Relaxed point defects in Cu2HgSnTeS3 (Cm)

Each is one defect in a periodic cell, named by the atoms that it adds and removes. Nearby atoms may have rearranged, and its site needn't be the most stable one. Unless it was free, the lattice is the bulk crystal's, which may come from another functional.

Te in place of one Hg atom (Cu12Hg5S18Sn6Te7, charge +2), loosely relaxed in r2SCAN:
48
Lattice="-3.976 -8.1277 5.6609 3.976 -8.1277 -5.6609 8.2229 -4.0639 5.6567" pbc="T T T"
S 4.061 -12.169 -1.428
Te 4.196 -8.1 -1.366
Cu 4.014 -13.963 -0.01
Cu 4.084 -10.339 -0.027
Cu 0.057 -9.875 0.007
Cu 4.122 -5.85 0.009
Cu 8.118 -9.94 0.091
S 1.948 -13.99 1.015
S 1.919 -2.319 1.005
S 6.052 -14.301 1.079
S 10.159 -14.161 1.105
S 2.064 -10.184 1.076
S 10.17 -10.235 1.097
S 6.104 -6.177 1.146
S 2.059 -6.096 1.061
S 6.081 -10.066 1.151
Te 2.459 -16.391 2.643
Sn 6.046 -16.26 2.583
Sn 10.119 -12.204 2.569
Sn 1.968 -12.12 2.615
Sn 1.93 -4.193 2.634
Hg 6.239 -12.23 2.673
Hg 2.137 -8.142 2.712
Sn 5.999 -8.124 2.674
S 0.111 -12.203 4.221
S 8.326 -12.168 4.246
S 4.165 -8.112 4.307
S 4.217 -16.208 4.448
Te 8.106 -16.194 4.383
Te 4.069 -12.165 4.372
Te 8.119 -8.164 4.371
Te -0.028 -8.133 4.416
Te 4.037 -4.033 4.388
Cu 8.189 -18.46 5.573
Cu 0.003 -10.418 5.631
Cu 8.182 -5.908 5.605
Cu 4.175 -14.349 5.749
Cu 8.211 -10.386 5.654
Cu 4.147 -9.935 5.693
Cu 4.139 -6.274 5.656
S 2.076 -10.089 6.745
S 6.24 -14.115 6.779
S 6.179 -10.258 6.767
Hg 6.265 -16.229 8.298
Hg 2.193 -12.169 8.32
Sn 6.093 -12.183 8.306
Hg 6.265 -8.177 8.297
S 4.228 -12.189 9.913

Cu in place of one S atom (Cu13Hg6S17Sn6Te6, charge +1), loosely relaxed in r2SCAN:
48
Lattice="-3.976 -8.1277 5.6609 3.976 -8.1277 -5.6609 8.2229 -4.0639 5.6567" pbc="T T T"
S 3.985 -12.176 -1.493
Te 4.186 -8.102 -1.423
Cu 3.962 -10.335 -0.153
Cu 4.036 -13.942 -0.052
Cu 6.727 -8.121 -0.076
Cu 4.041 -5.888 -0.056
Cu 0.045 -1.814 0.047
Cu 8.085 -10.321 0.466
S 6.077 -14.319 0.969
S 1.995 -10.272 1.025
S 2.017 -14.184 1.073
S 10.203 -10.248 1.11
S 6.003 -10.013 1.118
S 6.048 -6.222 1.142
S 2.053 -6.034 1.075
S 2.057 -2.081 1.114
Sn 5.595 -16.254 2.517
Sn 1.959 -12.24 2.538
Sn 10.191 -12.24 2.573
Hg 2.092 -8.179 2.57
Sn 1.885 -4.053 2.562
Hg 6.383 -12.564 2.747
Sn 6.003 -8.13 2.77
Hg 2.8 -16.275 2.891
S 0.148 -12.205 4.219
Te 7.819 -16.259 4.27
Te 4.128 -12.188 4.281
S 8.367 -12.161 4.263
S 4.104 -8.137 4.258
Te 4.032 -4.039 4.336
Te 0.01 -8.1 4.359
Te 8.16 -8.113 4.397
Cu 8.245 -18.469 5.578
Cu 8.223 -14.029 5.567
Cu 0.056 -10.377 5.568
Cu 8.223 -10.347 5.646
Cu 4.207 -9.95 5.635
Cu 4.176 -6.299 5.608
Cu 4.118 -14.047 6.028
S 2.117 -10.056 6.631
S 6.188 -6.036 6.719
S 6.223 -14.15 6.775
S 6.191 -10.262 6.75
Hg 6.314 -16.269 8.328
Sn 6.114 -12.185 8.284
Hg 6.089 -8.145 8.318
Hg 2.288 -11.802 8.419
S 4.274 -12.216 9.922

Cu in place of one S atom (Cu13Hg6S17Sn6Te6, charge -1), loosely relaxed in r2SCAN:
48
Lattice="-3.976 -8.1277 5.6609 3.976 -8.1277 -5.6609 8.2229 -4.0639 5.6567" pbc="T T T"
Te 4.397 -8.179 -1.845
S 4.095 -12.162 -1.545
Cu 4.001 -10.199 -0.244
Cu 4.158 -6.166 -0.19
Cu 3.999 -13.954 -0.137
Cu 0.038 -6.282 0.014
Cu 0.065 -1.741 0.076
Cu 6.036 -8.093 0.226
Cu 7.851 -10.072 0.389
S 6.117 -14.231 0.824
S 2.013 -14.166 1.005
S 1.987 -10.243 0.951
S 10.036 -10.221 1.035
S 2.13 -6.126 1.019
S 10.164 -14.062 1.067
S 2.095 -2.126 1.059
S 5.803 -10.143 1.36
S 5.884 -6.096 1.412
Sn 5.759 -16.266 2.241
Sn 1.962 -12.256 2.435
Hg 2.082 -8.211 2.545
Sn 1.958 -4.076 2.451
Sn 10.144 -12.145 2.652
Hg 6.28 -12.693 2.792
Sn 5.987 -8.158 2.875
Hg 3.795 -16.237 4.097
Te 7.902 -16.236 4.137
S 0.165 -12.307 4.151
Te 4.036 -12.3 4.307
S 8.26 -12.155 4.268
Te -0.009 -8.165 4.331
S 4.074 -8.128 4.326
Te 4.002 -3.903 4.338
Te 8.194 -8.077 4.45
Cu 0.055 -10.486 5.511
Cu 4.245 -6.197 5.518
Cu 8.188 -18.364 5.587
Cu 8.15 -14.063 5.558
Cu 4.29 -10.024 5.567
Cu 3.915 -14.225 6.003
S 2.173 -10.174 6.492
S 6.101 -14.152 6.757
S 6.208 -10.246 6.76
Hg 6.33 -16.308 8.28
Sn 6.09 -12.185 8.268
Hg 6.234 -8.031 8.315
Hg 2.276 -11.721 8.464
S 4.283 -12.159 9.944

Cu in place of one S atom (Cu13Hg6S17Sn6Te6, charge -3), loosely relaxed in r2SCAN:
48
Lattice="-3.976 -8.1277 5.6609 3.976 -8.1277 -5.6609 8.2229 -4.0639 5.6567" pbc="T T T"
S 3.963 -12.13 -1.55
Te 4.286 -8.132 -1.498
Cu 3.94 -10.305 -0.155
Cu 3.93 -13.879 -0.085
Cu 4.055 -5.993 -0.065
Cu 0.012 -1.758 0.048
Cu 7.905 -10.174 0.285
S 6.073 -14.176 0.798
S 1.939 -14.113 1.046
S 1.953 -10.256 1.031
S 10.048 -10.086 1.037
S 2.037 -6.033 1.07
S 2.007 -2.087 1.106
S 5.866 -10.245 1.232
S 5.955 -6.079 1.273
Sn 5.386 -16.259 2.167
Sn 1.956 -12.246 2.529
Sn 1.887 -4.017 2.528
Hg 6.447 -12.519 2.647
Sn 10.177 -12.17 2.587
Hg 2.026 -8.17 2.609
Sn 5.97 -8.174 2.562
Hg -1.899 -12.263 2.85
Te 7.746 -16.194 3.948
Te 4.121 -12.321 4.245
S 4.134 -8.122 4.188
Te 4.061 -3.944 4.22
Hg 3.194 -16.313 4.255
S 0.167 -12.219 4.268
S 8.311 -12.213 4.335
Te -0.032 -8.086 4.424
Te 8.03 -8.086 4.378
Cu 8.199 -18.227 5.546
Cu 5.469 -16.314 5.455
Cu 4.232 -9.982 5.483
Cu 4.165 -6.243 5.468
Cu 8.187 -14.149 5.559
Cu 8.214 -10.353 5.642
Cu 0.045 -10.381 5.659
Cu 3.969 -14.281 5.89
S 2.2 -10.207 6.52
S 6.11 -14.43 6.672
S 6.151 -10.241 6.698
S 6.123 -5.994 6.676
Hg 6.146 -8.119 8.146
Sn 6.058 -12.273 8.212
Hg 2.415 -11.906 8.348
S 4.284 -12.081 10.032

Cu in place of one Te atom (Cu13Hg6S18Sn6Te5, charge +1), loosely relaxed in r2SCAN:
48
Lattice="-3.976 -8.1277 5.6609 3.976 -8.1277 -5.6609 8.2229 -4.0639 5.6567" pbc="T T T"
Hg 5.926 -8.143 -2.89
Sn 2.221 -8.141 -2.815
S 4.03 -12.148 -1.429
Cu 4.085 -8.097 -1.014
Cu 4.016 -13.974 -0.006
Cu 8.172 -9.941 0.043
Cu 0.039 -1.796 0.029
Cu 4.067 -10.44 0.058
Cu 4.089 -5.761 0.064
S 2.023 -10.201 1.043
S 6.042 -9.988 1.032
S 6.062 -6.24 0.998
S 6.057 -14.317 1.086
S 1.989 -14.17 1.135
S 10.191 -10.35 1.141
S 2.061 -6.042 1.058
S 10.233 -14.074 1.183
S 2.02 -2.128 1.159
Sn 5.961 -16.28 2.606
Sn 1.965 -12.18 2.595
Hg 6.321 -12.21 2.621
Sn 5.993 -8.107 2.646
Sn 1.947 -4.098 2.648
Hg 2.147 -8.133 2.676
S 0.073 -12.226 4.183
S 8.351 -12.172 4.21
S 4.105 -16.281 4.274
Te 4.123 -12.156 4.339
S 4.175 -8.086 4.306
Te 8.075 -16.28 4.352
Te -0.024 -8.131 4.374
Te 8.136 -8.097 4.358
Te 4.083 -4.071 4.395
Cu 8.213 -18.522 5.623
Cu 4.187 -14.417 5.584
Cu 8.232 -13.991 5.564
Cu 0.025 -10.413 5.601
Cu 8.245 -10.376 5.584
Cu 4.188 -9.928 5.681
Cu 4.19 -6.27 5.733
S 6.198 -14.142 6.725
S 2.099 -10.084 6.72
S 6.217 -10.263 6.752
Hg 6.22 -16.316 8.19
Hg 6.192 -8.12 8.22
Hg 2.214 -12.189 8.262
Sn 6.095 -12.211 8.266
S 4.244 -12.214 9.889

Cu in place of one Te atom (Cu13Hg6S18Sn6Te5, charge -1), loosely relaxed in r2SCAN:
48
Lattice="-3.976 -8.1277 5.6609 3.976 -8.1277 -5.6609 8.2229 -4.0639 5.6567" pbc="T T T"
Sn 1.982 -8.151 -2.801
Hg 5.471 -8.253 -1.972
S 4.139 -12.127 -1.405
Cu 3.354 -7.93 -0.665
Cu 8.204 -9.913 -0.06
Cu 4.371 -5.721 -0.068
Cu 3.935 -13.954 -0.039
Cu 4.146 -10.341 -0.015
Cu 0.039 -14.459 0.065
Cu 0.121 -1.778 0.092
S 2.228 -6.435 0.581
S 6.062 -14.377 1.003
S 2.079 -10.164 0.965
S 10.225 -14.084 1.147
S 10.154 -10.372 1.098
S 6.124 -10.009 1.054
S 6.221 -6.144 1.114
S 2.023 -14.22 1.214
S 2.072 -2.068 1.226
Hg 6.094 -12.261 2.475
Sn 1.984 -12.174 2.494
Sn 1.988 -4.201 2.46
Sn 6 -16.262 2.607
Sn 6.047 -8.101 2.642
Hg 2.149 -8.025 2.612
S 8.038 -12.274 4.102
S 4.186 -16.229 4.228
S 0.124 -12.149 4.15
Te 8.14 -16.323 4.321
Te 4.031 -12.124 4.312
Te 0.026 -8.113 4.344
S 4.196 -8.087 4.271
Te 8.191 -8.091 4.399
Te 4.048 -4.039 4.376
Cu 8.241 -14.035 5.547
Cu 8.191 -10.452 5.459
Cu 4.247 -14.391 5.559
Cu 0.018 -10.391 5.666
Cu 4.214 -9.911 5.672
Cu 4.24 -6.247 5.662
S 6.233 -14.159 6.743
S 2.14 -10.082 6.745
S 6.247 -10.246 6.757
Hg 6.258 -16.38 8.191
Sn 6.139 -12.21 8.253
Hg 6.343 -8.069 8.296
Hg 2.258 -12.128 8.386
S 4.329 -12.2 9.931

Cu in place of one Te atom (Cu13Hg6S18Sn6Te5, charge -3), loosely relaxed in r2SCAN:
48
Lattice="-3.976 -8.1277 5.6609 3.976 -8.1277 -5.6609 8.2229 -4.0639 5.6567" pbc="T T T"
Sn 2.069 -8.243 -2.879
Hg 5.388 -7.919 -1.856
S 4.115 -12.163 -1.339
Cu 3.236 -8.214 -0.534
Cu 4.352 -5.936 -0.085
Cu 0.051 -14.477 0.046
Cu 8.221 -9.974 -0.045
Cu 3.859 -13.97 0.064
Cu 4.268 -10.442 0.056
Cu 0.051 -1.713 0.09
S 2.249 -6.528 0.645
S 2.186 -9.87 0.793
S 6.008 -14.373 1.054
S 10.178 -10.339 1.103
S 6.198 -10.04 1.104
S 6.234 -6.156 1.176
S 1.966 -14.322 1.307
S 1.97 -1.734 1.35
Sn 1.771 -4.079 2.242
Sn 1.831 -12.098 2.409
Hg 6.028 -12.257 2.594
Sn 5.984 -16.264 2.654
Hg 2.145 -8.052 2.712
Sn 6.071 -8.122 2.687
Hg -1.848 -3.917 2.661
S 8.073 -12.216 4.03
S 4.194 -16.253 4.281
S 0.103 -12.188 4.345
Te 3.897 -12.194 4.311
S 4.198 -8.147 4.305
Te 3.835 -4.039 4.268
Te 8.164 -16.291 4.361
Te -0.012 -8.107 4.379
Te 8.208 -8.087 4.457
Cu 8.251 -13.947 5.521
Cu 8.206 -10.465 5.484
Cu 4.262 -14.421 5.63
Cu 4.076 -6.242 5.591
Cu 4.182 -10.008 5.676
Cu -0.119 -10.353 5.751
S 6.119 -6.017 6.678
S 6.278 -14.176 6.775
S 6.237 -10.247 6.767
S 2.102 -10.065 6.774
Sn 6.134 -12.209 8.247
Hg 6.33 -16.446 8.311
Hg 2.139 -12.149 8.431
S 4.284 -12.174 9.875

Cu in place of one Te atom (Cu13Hg6S18Sn6Te5, charge -2, atomic moments summing to 0.8 μB), loosely relaxed in r2SCAN:
48
Lattice="-3.976 -8.1277 5.6609 3.976 -8.1277 -5.6609 8.2229 -4.0639 5.6567" pbc="T T T"
Sn 2.066 -8.126 -2.89
Hg 5.463 -8.695 -2.206
S 4.102 -12.087 -1.31
Cu 3.572 -7.937 -0.821
Cu 8.15 -9.921 -0.095
Cu 3.888 -13.927 0.021
Cu 4.353 -5.657 0.028
Cu 0.01 -14.454 0.054
Cu 4.137 -10.313 0.052
Cu 0.081 -1.751 0.065
S 2.339 -6.66 0.449
S 6.024 -14.346 1.031
S 10.177 -14.087 1.086
S 10.123 -10.298 1.064
S 2.044 -10.222 1.053
S 6.125 -9.998 1.091
S 6.239 -6.139 1.13
S 2.061 -1.981 1.219
S 1.974 -14.249 1.261
Sn 1.776 -4.265 2.344
Sn 1.98 -12.21 2.541
Hg 6.163 -12.225 2.521
Sn 5.972 -16.235 2.632
Hg 2.181 -8.012 2.595
Sn 6.075 -8.087 2.675
Hg -1.833 -3.936 2.679
S 8.137 -12.3 4.088
S 4.143 -16.199 4.234
S 0.145 -12.109 4.215
Te 8.136 -16.316 4.315
Te 4.061 -12.133 4.334
S 4.203 -8.091 4.286
Te 0.056 -8.041 4.332
Te 3.901 -4.028 4.302
Te 8.224 -8.115 4.444
Cu 8.238 -10.493 5.454
Cu 4.275 -14.396 5.606
Cu 8.258 -14.042 5.559
Cu 4.158 -6.222 5.629
Cu 0.057 -10.288 5.676
Cu 4.223 -9.91 5.685
S 6.262 -14.152 6.776
S 6.275 -10.231 6.759
S 2.149 -10.046 6.76
Hg 6.294 -16.378 8.237
Sn 6.147 -12.183 8.26
Hg 2.178 -12.111 8.419
S 4.307 -12.183 9.904

Cu in place of one Te atom (Cu13Hg6S18Sn6Te5, charge -4, atomic moments summing to 0.8 μB), loosely relaxed in r2SCAN:
48
Lattice="-3.976 -8.1277 5.6609 3.976 -8.1277 -5.6609 8.2229 -4.0639 5.6567" pbc="T T T"
Sn 2.069 -8.229 -2.87
Hg 5.401 -7.887 -1.929
S 4.128 -12.177 -1.277
Cu 3.282 -8.175 -0.579
Cu 8.228 -9.994 -0.057
Cu 4.402 -5.964 -0.058
Cu 4.339 -10.395 0.023
Cu 0.049 -14.515 0.091
Cu 3.91 -13.991 0.114
Cu 0.046 -1.709 0.11
S 2.258 -6.504 0.601
S 2.249 -9.836 0.66
S 6.041 -14.382 1.078
S 10.171 -10.323 1.122
S 6.235 -10.043 1.123
S 6.265 -6.163 1.194
S 1.989 -14.364 1.32
S 1.952 -1.714 1.387
Sn 1.692 -4.09 2.209
Sn 1.659 -12.073 2.338
Hg 5.978 -12.249 2.626
Hg 2.108 -8.105 2.603
Sn 5.998 -16.271 2.674
Hg -1.818 -12.389 2.728
Sn 6.074 -8.126 2.698
Hg -1.801 -3.917 2.692
S 8.062 -12.22 4.023
Te 3.802 -4.052 4.237
S 4.21 -16.246 4.301
Te 3.803 -12.195 4.27
S 4.169 -8.146 4.274
Te 8.187 -16.322 4.379
Te 0.008 -8.104 4.36
S 0.082 -12.183 4.488
Te 8.197 -8.088 4.462
Cu 8.264 -13.959 5.508
Cu 8.199 -10.467 5.48
Cu 4.277 -14.384 5.623
Cu 4.146 -10.019 5.631
Cu 4.083 -6.245 5.577
Cu -0.139 -10.31 5.802
S 6.112 -6.022 6.69
S 6.293 -14.176 6.78
S 6.208 -10.25 6.752
S 2.09 -10.06 6.786
Sn 6.133 -12.206 8.239
Hg 2.128 -12.153 8.441
S 4.282 -12.184 9.874

Cu in place of one Hg atom (Cu13Hg5S18Sn6Te6, charge -1), loosely relaxed in r2SCAN:
48
Lattice="-3.976 -8.1277 5.6609 3.976 -8.1277 -5.6609 8.2229 -4.0639 5.6567" pbc="T T T"
S 4.077 -12.193 -1.372
Te 4.186 -8.106 -1.448
Cu 4.089 -10.288 -0.074
Cu 4.025 -14.022 0.038
Cu 0.04 -9.949 0.006
Cu 8.118 -9.866 -0.042
Cu 4.094 -5.911 -0.046
Cu 0.04 -14.453 0.06
Cu 0.083 -1.757 0.105
S 6.082 -14.332 1.114
S 10.166 -14.125 1.122
S 2.065 -10.286 1.083
S 10.13 -10.248 1.094
S 6.106 -10.063 1.125
S 6.096 -6.185 1.11
S 2.057 -5.982 1.086
S 2.05 -14.317 1.239
S 2.063 -1.96 1.254
Cu 2.234 -16.27 2.563
Sn 1.943 -12.266 2.606
Hg 2.133 -8.142 2.586
Sn 6.021 -8.124 2.649
Sn 1.937 -4.013 2.618
Sn 5.937 -16.272 2.654
Hg 6.226 -12.203 2.652
Sn 10.155 -12.182 2.666
S 3.984 -16.255 4.115
S 0.108 -12.166 4.277
S 8.269 -12.187 4.266
Te 0.012 -8.125 4.343
S 4.159 -8.118 4.262
Te 8.09 -16.282 4.392
Te 4.061 -12.18 4.366
Te 8.144 -8.079 4.412
Te 4.048 -4.043 4.38
Cu 4.113 -14.479 5.565
Cu 8.226 -10.353 5.646
Cu 4.148 -6.286 5.643
Cu 0.043 -10.338 5.682
Cu 4.178 -9.929 5.675
S 6.17 -14.155 6.732
S 6.188 -10.254 6.783
S 2.123 -10.073 6.774
Hg 6.303 -16.275 8.311
Hg 2.218 -12.201 8.319
Sn 6.087 -12.223 8.277
Hg 6.278 -8.119 8.336
S 4.262 -12.185 9.934

Cu in place of one Sn atom (Cu13Hg6S18Sn5Te6, charge -3), loosely relaxed in r2SCAN:
48
Lattice="-3.976 -8.1277 5.6609 3.976 -8.1277 -5.6609 8.2229 -4.0639 5.6567" pbc="T T T"
S 4.104 -12.189 -1.391
Te 3.994 -8.108 -1.33
Cu 4.068 -10.342 -0.026
Cu 8.165 -9.931 -0.023
Cu 4.106 -5.866 0.025
Cu 0.027 -1.788 0.049
Cu 4.142 -13.988 0.053
S 6.087 -14.474 1.142
S 2.036 -14.165 1.11
S 10.164 -14.137 1.119
S 2.011 -10.266 1.097
S 10.162 -10.28 1.111
S 6.108 -10.108 1.124
S 6.122 -6.163 1.132
S 2.036 -6.005 1.12
S 2.05 -2.107 1.137
Hg 6.143 -12.449 2.53
Cu 5.914 -16.289 2.57
Sn 1.965 -12.227 2.623
Sn 5.978 -8.141 2.589
Sn 1.972 -4.047 2.65
Sn 10.051 -12.213 2.654
Hg 2.129 -8.185 2.659
Hg 2.39 -16.209 2.799
S 4.35 -16.273 4.265
Te 7.878 -16.265 4.27
S 0.101 -12.188 4.251
S 8.196 -12.193 4.273
S 4.171 -8.129 4.276
Te 4.08 -12.155 4.378
Te -0.025 -8.115 4.396
Te 8.112 -8.097 4.369
Te 4.107 -4.097 4.383
Cu 8.228 -18.409 5.602
Cu 4.171 -14.458 5.592
Cu 8.21 -14.106 5.574
Cu 8.209 -10.352 5.642
Cu 0.151 -10.375 5.693
Cu 4.123 -9.902 5.725
Cu 4.111 -6.345 5.701
S 6.189 -14.136 6.756
S 6.179 -10.255 6.78
S 2.11 -9.948 6.789
Hg 2.202 -11.946 8.21
Hg 6.286 -16.272 8.279
Sn 6.079 -12.201 8.299
Hg 6.171 -8.132 8.474
S 4.24 -12.184 9.94

Cu in place of one Sn atom (Cu13Hg6S18Sn5Te6, charge -2, atomic moments summing to 0.9 μB), loosely relaxed in r2SCAN:
48
Lattice="-3.976 -8.1277 5.6609 3.976 -8.1277 -5.6609 8.2229 -4.0639 5.6567" pbc="T T T"
S 4.091 -12.192 -1.386
Te 3.995 -8.115 -1.315
Cu 4.073 -10.349 -0.022
Cu 8.164 -9.906 -0.012
Cu 4.106 -5.871 0.022
Cu 0.024 -1.789 0.025
Cu 4.156 -13.987 0.053
S 6.09 -14.486 1.143
S 2.042 -14.15 1.12
S 10.17 -14.143 1.127
S 2.012 -10.265 1.095
S 10.176 -10.267 1.11
S 6.111 -10.105 1.129
S 6.121 -6.166 1.135
S 2.039 -6.009 1.122
S 2.038 -2.114 1.138
Hg 6.15 -12.43 2.536
Cu 5.925 -16.283 2.576
Sn 1.95 -12.212 2.63
Sn 10.057 -12.21 2.649
Sn 6 -8.137 2.61
Hg 2.12 -8.179 2.651
Sn 1.959 -4.059 2.65
Hg 2.352 -16.217 2.77
S 4.336 -16.27 4.232
Te 7.916 -16.266 4.249
S 0.101 -12.177 4.274
S 8.198 -12.207 4.269
S 4.168 -8.12 4.266
Te 4.07 -12.182 4.387
Te -0.022 -8.117 4.395
Te 8.12 -8.113 4.374
Te 4.084 -4.082 4.396
Cu 8.243 -18.408 5.593
Cu 4.168 -14.479 5.602
Cu 8.209 -14.1 5.594
Cu 8.208 -10.369 5.642
Cu 0.149 -10.359 5.696
Cu 4.12 -9.917 5.691
Cu 4.113 -6.331 5.696
S 6.189 -14.144 6.772
S 6.173 -10.251 6.774
S 2.121 -9.93 6.797
Hg 2.2 -11.969 8.205
Hg 6.29 -16.272 8.295
Sn 6.08 -12.196 8.291
Hg 6.163 -8.142 8.461
S 4.237 -12.171 9.93

Hg in place of one S atom (Cu12Hg7S17Sn6Te6, charge +2), loosely relaxed in r2SCAN:
48
Lattice="-3.976 -8.1277 5.6609 3.976 -8.1277 -5.6609 8.2229 -4.0639 5.6567" pbc="T T T"
Hg 6.14 -8.465 -2.847
S 4.083 -12.133 -1.408
Te 3.956 -8.075 -1.29
Cu 4.614 -14.005 -0.312
Cu 4.018 -10.31 0.015
Cu 8.088 -9.913 0.006
Cu 4.063 -5.812 -0.036
Cu 0.046 -1.944 0.009
Cu 0.028 -9.95 0.053
Hg 2.011 -14.515 0.749
S 6.092 -6.216 1.048
S 10.222 -14.188 1.117
S 2.017 -10.229 1.123
S 6.066 -10.089 1.105
S 2.024 -6.048 1.086
S 2.036 -2.212 1.102
S 6.239 -14.314 1.165
S 10.056 -10.246 1.165
Sn 1.944 -12.249 2.601
Sn 10.052 -12.247 2.623
Hg 2.17 -8.136 2.636
Sn 6.026 -8.136 2.609
Sn 1.982 -4.155 2.649
Sn 6.035 -16.286 2.657
Hg -1.885 -12.153 2.708
Hg 6.172 -12.154 2.698
S 4.182 -8.121 4.248
S 4.19 -16.218 4.3
S 8.225 -12.257 4.265
S 0.133 -12.11 4.294
Te 8.159 -16.295 4.435
Te 4.03 -12.131 4.369
Te 8.128 -8.203 4.36
Te -0.025 -8.149 4.403
Te 4.097 -4.055 4.394
Cu 7.699 -18.629 5.305
Cu 4.18 -14.353 5.599
Cu 8.226 -10.431 5.617
Cu 4.248 -6.318 5.634
Cu 0.129 -10.361 5.739
Cu 4.208 -9.896 5.673
S 6.204 -10.279 6.744
S 6.193 -14.157 6.776
S 2.174 -10.081 6.773
Hg 2.167 -12.273 8.219
Sn 6.073 -12.213 8.27
Hg 6.263 -8.196 8.278
S 4.219 -12.352 9.894

Hg in place of one S atom (Cu12Hg7S17Sn6Te6, charge -2), loosely relaxed in r2SCAN:
48
Lattice="-3.976 -8.1277 5.6609 3.976 -8.1277 -5.6609 8.2229 -4.0639 5.6567" pbc="T T T"
Sn 2.101 -8.271 -2.848
S 3.944 -12.216 -1.6
Te 4.415 -8.177 -1.211
Cu 4.016 -13.913 -0.06
Cu 4.037 -10.521 -0.1
Cu 4.077 -5.84 -0.075
Cu 8.028 -10.594 0.678
S 6.062 -14.298 0.947
S 1.951 -14.051 1.01
S 2.007 -10.255 1.037
S 2.031 -6.038 1.011
S 1.974 -2.183 0.986
S 10.124 -14.158 1.096
S 5.891 -10.581 1.272
S 10.16 -10.369 1.301
S 5.93 -5.763 1.286
Sn 5.792 -8.164 2.267
Sn 5.469 -16.24 2.376
Sn 1.903 -4.08 2.529
Hg 2.636 -16.264 2.569
Sn 2.025 -12.19 2.569
Hg 2.244 -8.133 2.595
Hg 6.557 -12.541 2.738
Hg 10.168 -8.153 2.788
S 0.135 -12.189 4.146
Te 7.864 -8.125 4.23
Te 7.666 -16.227 4.255
Te 4.161 -12.227 4.279
Te 0.063 -8.083 4.336
S 4.19 -8.07 4.259
Te 4.039 -3.964 4.289
S 8.391 -12.222 4.415
Hg 4.061 -16.305 5.324
Cu 4.177 -9.923 5.546
Cu 0.05 -10.38 5.553
Cu 8.172 -10.287 5.625
Cu 4.17 -6.233 5.586
Cu 8.148 -5.947 5.623
Cu 8.106 -18.356 5.658
Cu 8.166 -14.118 5.683
Cu 4.046 -13.843 6.215
S 2.111 -10.034 6.595
S 6.131 -10.221 6.743
S 6.181 -14.053 6.916
Hg 5.952 -8.118 8.339
Sn 6.084 -12.079 8.364
Hg 2.339 -11.845 8.376
S 4.271 -12.132 10.036

Hg in place of one S atom (Cu12Hg7S17Sn6Te6, charge -4), loosely relaxed in r2SCAN:
48
Lattice="-3.976 -8.1277 5.6609 3.976 -8.1277 -5.6609 8.2229 -4.0639 5.6567" pbc="T T T"
Hg 2.278 -12.189 -2.718
Te 4.129 -8.205 -1.422
S 3.874 -12.182 -0.627
Cu 4.387 -14.2 -0.083
Cu 8 -10.021 -0.072
Cu 4.189 -5.953 -0.128
Cu 0.012 -6.411 -0.003
Cu 0.046 -1.821 0.002
Cu 0.059 -9.952 0.18
Cu 3.938 -10.16 0.308
Hg 1.757 -14.381 0.67
S 2.141 -5.983 0.905
S 2.108 -2.083 0.973
S 6.247 -14.209 1.08
S 10.197 -14.168 1.144
S 6.15 -6.209 1.058
S 9.934 -10.347 1.168
S 6.052 -10.012 1.183
S 1.969 -9.848 1.407
Sn 2.05 -12.143 2.442
Sn 1.319 -4.014 2.416
Hg 2.51 -16.21 2.503
Hg 6.136 -12.226 2.642
Sn 6.377 -16.207 2.724
Hg -1.717 -12.257 2.687
Sn 10.106 -12.275 2.703
Sn 6.076 -8.072 2.652
Hg 2.197 -7.651 2.745
Te 3.71 -4.025 4.166
S 4.318 -16.284 4.315
S 8.222 -12.332 4.288
S 0.242 -12.189 4.277
Te -0.012 -8.162 4.338
S 4.251 -8.014 4.306
Te 8.21 -8.198 4.366
Te 4.104 -12.117 4.464
Te 8.374 -16.514 4.881
Cu 7.523 -18.877 5.27
Cu 4.23 -14.437 5.627
Cu 0.177 -10.41 5.643
Cu 4.275 -6.117 5.603
Cu 4.231 -9.857 5.658
S 2.164 -10.003 6.665
S 6.195 -14.164 6.824
S 6.209 -10.169 6.823
Hg 1.753 -12.092 8.042
Sn 6.026 -12.16 8.263
S 3.99 -12.455 9.638

Hg in place of one S atom (Cu12Hg7S17Sn6Te6, charge +1, atomic moments summing to 0.8 μB), loosely relaxed in r2SCAN:
48
Lattice="-3.976 -8.1277 5.6609 3.976 -8.1277 -5.6609 8.2229 -4.0639 5.6567" pbc="T T T"
Hg 6.159 -8.417 -2.881
S 4.091 -12.143 -1.383
Te 3.974 -8.051 -1.297
Cu 4.587 -14.037 -0.294
Cu 4.046 -10.297 0.001
Cu 0.028 -9.943 0.048
Cu 8.096 -9.907 0
Cu 4.075 -5.804 0.001
Cu 0.044 -1.938 0.014
Hg 1.985 -14.603 0.706
S 10.221 -14.187 1.129
S 2.039 -10.188 1.09
S 6.077 -10.083 1.107
S 6.096 -6.229 1.063
S 2.031 -6.047 1.098
S 2.023 -2.228 1.123
S 6.239 -14.319 1.172
S 10.063 -10.237 1.163
Sn 1.87 -12.263 2.535
Sn 10.048 -12.237 2.626
Hg 2.197 -8.169 2.62
Sn 6.025 -8.143 2.624
Sn 6.048 -16.284 2.667
Hg 6.139 -12.151 2.71
Hg -1.84 -12.141 2.742
Sn 1.972 -4.161 2.658
S 4.202 -16.212 4.303
S 8.216 -12.252 4.256
S 0.138 -12.091 4.343
S 4.189 -8.109 4.261
Te 3.993 -12.134 4.362
Te 0.005 -8.155 4.364
Te 8.14 -8.21 4.36
Te 4.088 -4.054 4.389
Te 8.168 -16.308 4.456
Cu 7.681 -18.661 5.279
Cu 4.18 -14.35 5.616
Cu 8.227 -10.437 5.628
Cu 4.25 -6.304 5.644
Cu 4.198 -9.91 5.659
Cu 0.114 -10.317 5.76
S 6.202 -10.272 6.75
S 6.195 -14.155 6.77
S 2.171 -10.069 6.774
Hg 2.142 -12.263 8.198
Sn 6.088 -12.212 8.265
Hg 6.277 -8.199 8.295
S 4.204 -12.379 9.851
